Relaxed structures from a DFT study of the etch step *In + *OH + HF(g) + H2O(g) → *In-F + H2O(g) + H2O(g) (HF turning OH into H2O, with H2O as the proton's relay, with its F going to In) on amorphous InGaZnO4 with 6.9 OH per nm²

They can include metastable forms and reference structures, such as a clean host or a free molecule. Learned potentials proposed many of the starting structures, and made any amorphous part.

A slab (FGa12H17In12O56Zn12), relaxed in r2SCAN+rVV10 with the first 49 atoms held:
110
Lattice="10.829 0 0 0.3179 10.7511 0 0 0 27.5" pbc="T T F"
H 6.159 1.301 6.038
H 9.985 6.903 6
O 6.706 1.677 6.732
H 1.831 8.44 6.737
O 10.09 6.826 6.95
O 8.868 9.608 7.05
H 6.772 5.285 7.134
O 2.513 8.651 7.381
H 3.297 10.146 7.561
Zn 3.717 7.121 7.902
Zn 6.086 3.032 8.03
O 6.423 4.947 7.963
O 2.601 5.678 8.016
In 7.698 0.346 8.124
Zn 0.766 6.134 8.088
Ga 9.493 8.29 8.071
O 3.888 10.652 8.162
O 5.386 7.717 8.442
O 4.489 2.702 9.114
O 0.259 7.92 9.051
O 1.716 3.176 9.243
Zn 1.709 9.127 9.236
Ga 4.83 9.322 9.173
O 7.258 2.042 9.269
In 2.622 1.39 9.402
H 9.552 5.044 9.396
O 10.501 5.272 9.447
O 6.345 10.305 9.376
O 8.415 7.617 9.45
In 3.377 4.463 9.578
In 6.727 6.307 9.645
O 9.246 10.389 9.787
O 0.994 0.127 9.881
O 3.435 8.629 10.243
In 5.629 1.426 10.6
O 8.09 4.944 10.619
O 4.987 5.459 10.582
Ga 10.218 0.599 10.681
O 9.913 2.411 10.734
Zn 8.079 2.971 10.749
In 10.23 7.105 10.838
In 7.68 9.351 10.783
In 0.573 3.853 10.89
O 3.678 0.929 11.12
O 2.184 5.177 11.183
Zn 4.381 7.154 11.381
O 6.287 7.765 11.385
O 6.467 2.804 11.964
Zn 2.419 8.977 11.968
O 0.565 8.506 11.88
O 6.585 0.076 11.973
O 1.535 2.358 12.128
O 10.403 5.543 12.213
Zn 5.674 4.572 12.285
Ga 8.68 4.985 12.434
O 8.767 8.32 12.447
O 9.966 0.344 12.522
Ga 2.897 1.199 12.86
O 3.293 7.319 12.9
Ga 7.115 7.546 13.078
Ga 10.279 9.339 13.081
O 8.914 3.312 13.188
O 7.183 5.721 13.214
In 2.299 5.427 13.278
O 3.053 10.109 13.327
In 10.753 2.178 13.467
In 6.526 1.251 13.606
O 4.249 4.601 13.636
O 4.444 1.661 13.874
Zn 4.105 8.597 14.145
O 6.007 8.483 14.188
O 1.627 1.333 14.471
O 0.97 4.044 14.532
Ga 4.741 3.263 14.762
O 1.324 6.556 14.845
O 10.822 9.615 14.821
O 6.599 2.944 15.003
Ga 8.397 3.349 14.99
O 7.399 0.022 15.079
Zn 1.903 10.278 15.134
H 1.853 7.253 15.287
O 9.701 2.084 15.411
O 9.097 4.936 15.548
O 8.382 7.945 15.525
Ga 7.005 9.169 15.591
Zn 9.2 0.295 15.743
O 2.903 8.67 15.723
Ga 0.193 5.314 15.763
In 1.657 2.597 16.083
Zn 10.308 8.421 16.25
O 3.68 3.28 16.284
Ga 8.505 6.395 16.523
H 3.365 8.714 16.567
O 10.327 6.671 16.952
O 1.635 0.685 17.055
H 4.158 2.961 17.101
O 5.969 9.156 17.093
O 0.738 4.125 17.192
O 10.062 10.065 17.344
H 6.082 8.295 17.526
H 0.846 0.453 17.567
O 7.06 6.365 17.586
H 3.139 0.227 17.802
H 4.922 10.255 17.787
H 1.061 4.508 18.012
H 6.906 5.555 18.077
H 9.455 10.023 18.088
O 4.013 0.15 18.257
H 4.528 1.359 18.329
F 4.86 2.358 18.341

A slab (FGa12H17In12O56Zn12), relaxed in r2SCAN+rVV10 with the first 49 atoms held:
110
Lattice="10.829 0 0 0.3179 10.7511 0 0 0 27.5" pbc="T T F"
H 6.159 1.301 6.038
H 9.985 6.903 6
O 6.706 1.677 6.732
H 1.831 8.44 6.737
O 10.09 6.826 6.95
O 8.868 9.608 7.05
H 6.772 5.285 7.134
O 2.513 8.651 7.381
H 3.297 10.146 7.561
Zn 3.717 7.121 7.902
Zn 6.086 3.032 8.03
O 6.423 4.947 7.963
O 2.601 5.678 8.016
In 7.698 0.346 8.124
Zn 0.766 6.134 8.088
Ga 9.493 8.29 8.071
O 3.888 10.652 8.162
O 5.386 7.717 8.442
O 4.489 2.702 9.114
O 0.259 7.92 9.051
O 1.716 3.176 9.243
Zn 1.709 9.127 9.236
Ga 4.83 9.322 9.173
O 7.258 2.042 9.269
In 2.622 1.39 9.402
H 9.552 5.044 9.396
O 10.501 5.272 9.447
O 6.345 10.305 9.376
O 8.415 7.617 9.45
In 3.377 4.463 9.578
In 6.727 6.307 9.645
O 9.246 10.389 9.787
O 0.994 0.127 9.881
O 3.435 8.629 10.243
In 5.629 1.426 10.6
O 8.09 4.944 10.619
O 4.987 5.459 10.582
Ga 10.218 0.599 10.681
O 9.913 2.411 10.734
Zn 8.079 2.971 10.749
In 10.23 7.105 10.838
In 7.68 9.351 10.783
In 0.573 3.853 10.89
O 3.678 0.929 11.12
O 2.184 5.177 11.183
Zn 4.381 7.154 11.381
O 6.287 7.765 11.385
O 6.467 2.804 11.964
Zn 2.419 8.977 11.968
O 0.555 8.53 11.866
O 6.568 0.074 11.974
O 1.539 2.334 12.196
O 10.399 5.525 12.192
Zn 5.669 4.579 12.291
Ga 8.679 4.976 12.441
O 9.964 0.346 12.527
O 8.764 8.316 12.477
Ga 2.91 1.192 12.866
O 3.278 7.32 12.869
Ga 7.102 7.548 13.067
Ga 10.288 9.34 13.107
O 8.893 3.296 13.198
O 7.175 5.724 13.201
In 2.27 5.436 13.263
O 3.069 10.116 13.341
In 10.734 2.168 13.505
In 6.542 1.302 13.585
O 4.243 4.636 13.641
O 4.426 1.689 13.892
Zn 4.122 8.516 14.155
O 6.023 8.469 14.21
O 0.955 4.08 14.495
O 1.129 6.655 14.625
O 1.504 1.281 14.65
Ga 4.734 3.289 14.765
O 10.807 9.621 14.85
O 7.467 0.062 14.988
O 6.586 2.984 14.99
Ga 8.378 3.435 15.012
H 1.729 7.31 15.086
Zn 2.043 10.178 15.14
O 9.094 5.067 15.421
O 9.688 2.19 15.486
O 2.784 8.38 15.577
Ga 6.921 9.317 15.608
Zn 9.247 0.348 15.676
Ga 10.976 5.445 15.668
O 8.26 8.11 15.891
In 1.542 2.719 16.091
O 3.639 3.295 16.284
Zn 10.234 8.516 16.35
H 3.168 8.246 16.457
Ga 8.442 6.406 16.587
F 2.877 0.002 16.766
H 3.719 4.096 16.817
H 4.995 10.166 16.828
O 10.271 6.726 16.955
O 5.737 9.549 16.961
O 1.01 4.479 17.105
O 10.188 10.262 17.362
H 1.934 0.719 17.53
O 7.122 5.68 17.531
H 5.069 8.17 17.465
H 6.327 6.237 17.58
O 4.629 7.288 17.644
H 0.358 0.849 17.703
O 1.179 1.385 17.775
H 0.588 4.571 17.963
H 9.584 10.27 18.112
H 4.41 7.305 18.58

A slab (FGa12H17In12O56Zn12), relaxed in r2SCAN+rVV10 with the first 49 atoms held:
110
Lattice="10.829 0 0 0.3179 10.7511 0 0 0 27.5" pbc="T T F"
H 6.159 1.301 6.038
H 9.985 6.903 6
O 6.706 1.677 6.732
H 1.831 8.44 6.737
O 10.09 6.826 6.95
O 8.868 9.608 7.05
H 6.772 5.285 7.134
O 2.513 8.651 7.381
H 3.297 10.146 7.561
Zn 3.717 7.121 7.902
Zn 6.086 3.032 8.03
O 6.423 4.947 7.963
O 2.601 5.678 8.016
In 7.698 0.346 8.124
Zn 0.766 6.134 8.088
Ga 9.493 8.29 8.071
O 3.888 10.652 8.162
O 5.386 7.717 8.442
O 4.489 2.702 9.114
O 0.259 7.92 9.051
O 1.716 3.176 9.243
Zn 1.709 9.127 9.236
Ga 4.83 9.322 9.173
O 7.258 2.042 9.269
In 2.622 1.39 9.402
H 9.552 5.044 9.396
O 10.501 5.272 9.447
O 6.345 10.305 9.376
O 8.415 7.617 9.45
In 3.377 4.463 9.578
In 6.727 6.307 9.645
O 9.246 10.389 9.787
O 0.994 0.127 9.881
O 3.435 8.629 10.243
In 5.629 1.426 10.6
O 8.09 4.944 10.619
O 4.987 5.459 10.582
Ga 10.218 0.599 10.681
O 9.913 2.411 10.734
Zn 8.079 2.971 10.749
In 10.23 7.105 10.838
In 7.68 9.351 10.783
In 0.573 3.853 10.89
O 3.678 0.929 11.12
O 2.184 5.177 11.183
Zn 4.381 7.154 11.381
O 6.287 7.765 11.385
O 6.467 2.804 11.964
Zn 2.419 8.977 11.968
O 0.556 8.513 11.884
O 6.572 0.07 11.966
O 1.546 2.358 12.125
O 10.399 5.538 12.208
Zn 5.666 4.569 12.293
Ga 8.678 4.981 12.437
O 9.975 0.346 12.526
O 8.753 8.313 12.481
Ga 2.911 1.198 12.866
O 3.309 7.324 12.907
Ga 7.09 7.534 13.069
Ga 10.268 9.343 13.095
O 8.907 3.303 13.191
O 7.174 5.712 13.206
In 2.314 5.425 13.277
O 3.065 10.105 13.326
In 10.762 2.191 13.46
In 6.571 1.276 13.584
O 4.256 4.589 13.658
O 4.474 1.655 13.863
Zn 4.12 8.611 14.157
O 6.023 8.417 14.255
O 1.632 1.326 14.469
O 0.987 4.05 14.518
Ga 4.751 3.243 14.778
O 1.313 6.572 14.802
O 10.809 9.59 14.841
O 7.847 10.741 14.936
O 6.62 2.937 15.025
Ga 8.416 3.388 15.003
Zn 1.893 10.271 15.126
H 1.826 7.28 15.247
O 9.74 2.133 15.431
O 9.113 5.007 15.487
Ga 6.986 9.25 15.603
Zn 9.258 0.324 15.71
Ga 0.197 5.344 15.733
O 2.878 8.661 15.71
O 8.295 8.014 15.893
In 1.618 2.597 16.081
O 3.681 3.199 16.302
Zn 10.263 8.46 16.339
H 3.304 8.687 16.572
Ga 8.529 6.353 16.663
O 5.8 9.848 16.855
H 5.663 0.04 16.966
H 4.153 2.747 17.048
O 10.369 6.679 16.965
O 1.513 0.696 17.068
O 0.732 4.152 17.17
O 10.119 10.161 17.365
H 0.662 0.453 17.475
O 7.196 5.912 17.758
H 2.74 0.171 17.997
H 1.049 4.545 17.988
H 4.437 10.109 17.995
F 4.914 1.869 18.149
H 7.254 5.023 18.117
H 9.518 10.155 18.116
H 4.294 1.046 18.403
O 3.882 10.717 18.531

A slab (FGa12H13In12O54Zn12), relaxed in r2SCAN+rVV10 with the first 49 atoms held:
104
Lattice="10.829 0 0 0.3179 10.7511 0 0 0 27.5" pbc="T T F"
H 6.159 1.301 6.038
H 9.985 6.903 6
O 6.706 1.677 6.732
H 1.831 8.44 6.737
O 10.09 6.826 6.95
O 8.868 9.608 7.05
H 6.772 5.285 7.134
O 2.513 8.651 7.381
H 3.297 10.146 7.561
Zn 3.717 7.121 7.902
Zn 6.086 3.032 8.03
O 6.423 4.947 7.963
O 2.601 5.678 8.016
In 7.698 0.346 8.124
Zn 0.766 6.134 8.088
Ga 9.493 8.29 8.071
O 3.888 10.652 8.162
O 5.386 7.717 8.442
O 4.489 2.702 9.114
O 0.259 7.92 9.051
O 1.716 3.176 9.243
Zn 1.709 9.127 9.236
Ga 4.83 9.322 9.173
O 7.258 2.042 9.269
In 2.622 1.39 9.402
H 9.552 5.044 9.396
O 10.501 5.272 9.447
O 6.345 10.305 9.376
O 8.415 7.617 9.45
In 3.377 4.463 9.578
In 6.727 6.307 9.645
O 9.246 10.389 9.787
O 0.994 0.127 9.881
O 3.435 8.629 10.243
In 5.629 1.426 10.6
O 8.09 4.944 10.619
O 4.987 5.459 10.582
Ga 10.218 0.599 10.681
O 9.913 2.411 10.734
Zn 8.079 2.971 10.749
In 10.23 7.105 10.838
In 7.68 9.351 10.783
In 0.573 3.853 10.89
O 3.678 0.929 11.12
O 2.184 5.177 11.183
Zn 4.381 7.154 11.381
O 6.287 7.765 11.385
O 6.467 2.804 11.964
Zn 2.419 8.977 11.968
O 0.558 8.515 11.876
O 6.584 0.079 11.974
O 1.541 2.36 12.186
O 10.407 5.539 12.207
Zn 5.68 4.577 12.29
Ga 8.686 4.983 12.437
O 9.979 0.344 12.525
O 8.758 8.31 12.452
Ga 2.912 1.218 12.865
O 3.302 7.336 12.904
Ga 7.102 7.544 13.072
Ga 10.257 9.334 13.086
O 8.906 3.303 13.185
O 7.185 5.721 13.209
In 2.305 5.434 13.281
O 3.05 10.133 13.298
In 10.748 2.172 13.5
In 6.552 1.279 13.599
O 4.263 4.624 13.651
O 4.446 1.677 13.879
O 6.02 8.48 14.191
Zn 4.119 8.606 14.159
O 0.973 4.085 14.527
O 1.593 1.297 14.596
Ga 4.745 3.269 14.766
O 1.338 6.618 14.816
O 10.79 9.578 14.821
O 6.602 2.971 14.997
Ga 8.396 3.412 14.996
Zn 1.849 10.181 14.964
O 7.442 0.057 15.051
H 1.864 7.287 15.297
O 9.706 2.155 15.441
O 9.124 5.013 15.473
Ga 6.949 9.252 15.604
Ga 0.204 5.409 15.739
O 8.322 8.047 15.722
O 2.935 8.752 15.738
Zn 9.207 0.359 15.799
In 1.523 2.646 16.132
O 3.651 3.205 16.282
Zn 10.242 8.514 16.396
Ga 8.48 6.401 16.546
H 3.511 8.964 16.488
H 3.795 3.909 16.924
O 5.657 9.333 16.881
O 10.3 6.708 16.955
O 0.999 4.389 17.176
F 1.178 1.145 17.44
O 9.995 10.158 17.404
O 7.098 5.829 17.523
H 5.776 10.06 17.498
H 10.794 10.596 17.736
H 6.555 6.569 17.815
H 0.542 4.435 18.02

A slab (FGa12H13In12O54Zn12), relaxed in r2SCAN+rVV10 with the first 49 atoms held:
104
Lattice="10.829 0 0 0.3179 10.7511 0 0 0 27.5" pbc="T T F"
H 6.159 1.301 6.038
H 9.985 6.903 6
O 6.706 1.677 6.732
H 1.831 8.44 6.737
O 10.09 6.826 6.95
O 8.868 9.608 7.05
H 6.772 5.285 7.134
O 2.513 8.651 7.381
H 3.297 10.146 7.561
Zn 3.717 7.121 7.902
Zn 6.086 3.032 8.03
O 6.423 4.947 7.963
O 2.601 5.678 8.016
In 7.698 0.346 8.124
Zn 0.766 6.134 8.088
Ga 9.493 8.29 8.071
O 3.888 10.652 8.162
O 5.386 7.717 8.442
O 4.489 2.702 9.114
O 0.259 7.92 9.051
O 1.716 3.176 9.243
Zn 1.709 9.127 9.236
Ga 4.83 9.322 9.173
O 7.258 2.042 9.269
In 2.622 1.39 9.402
H 9.552 5.044 9.396
O 10.501 5.272 9.447
O 6.345 10.305 9.376
O 8.415 7.617 9.45
In 3.377 4.463 9.578
In 6.727 6.307 9.645
O 9.246 10.389 9.787
O 0.994 0.127 9.881
O 3.435 8.629 10.243
In 5.629 1.426 10.6
O 8.09 4.944 10.619
O 4.987 5.459 10.582
Ga 10.218 0.599 10.681
O 9.913 2.411 10.734
Zn 8.079 2.971 10.749
In 10.23 7.105 10.838
In 7.68 9.351 10.783
In 0.573 3.853 10.89
O 3.678 0.929 11.12
O 2.184 5.177 11.183
Zn 4.381 7.154 11.381
O 6.287 7.765 11.385
O 6.467 2.804 11.964
Zn 2.419 8.977 11.968
O 0.565 8.509 11.879
O 6.586 0.081 11.972
O 1.54 2.361 12.18
O 10.407 5.539 12.21
Zn 5.681 4.579 12.289
Ga 8.683 4.984 12.435
O 8.768 8.315 12.423
O 9.979 0.344 12.523
Ga 2.908 1.218 12.862
O 3.295 7.333 12.905
Ga 7.123 7.554 13.091
Ga 10.258 9.333 13.076
O 8.904 3.297 13.172
O 7.184 5.725 13.209
In 2.295 5.437 13.28
O 3.044 10.133 13.301
In 10.746 2.17 13.49
In 6.534 1.265 13.601
O 4.255 4.624 13.645
O 4.436 1.675 13.884
O 6.003 8.526 14.16
Zn 4.11 8.604 14.153
O 0.962 4.085 14.526
O 1.602 1.309 14.586
Ga 4.736 3.272 14.762
O 1.314 6.617 14.819
O 10.803 9.6 14.81
O 6.59 2.96 14.994
Ga 8.383 3.381 14.977
Zn 1.858 10.201 14.972
O 7.437 0.056 15.06
H 1.844 7.284 15.298
O 9.704 2.141 15.428
O 8.363 7.963 15.416
O 9.111 4.968 15.473
Ga 7.008 9.211 15.561
Ga 0.179 5.397 15.738
O 2.933 8.755 15.74
Zn 9.216 0.358 15.8
In 1.52 2.652 16.125
O 3.64 3.225 16.279
Zn 10.227 8.466 16.288
Ga 8.427 6.405 16.431
H 3.457 8.924 16.534
H 3.77 3.95 16.899
O 10.235 6.697 16.929
O 5.918 9.053 17.004
O 0.986 4.392 17.178
F 1.138 1.124 17.392
O 6.953 6.029 17.362
O 9.841 10.052 17.373
H 6.448 6.845 17.489
H 6.169 9.622 17.737
H 10.598 10.441 17.83
H 0.519 4.43 18.017
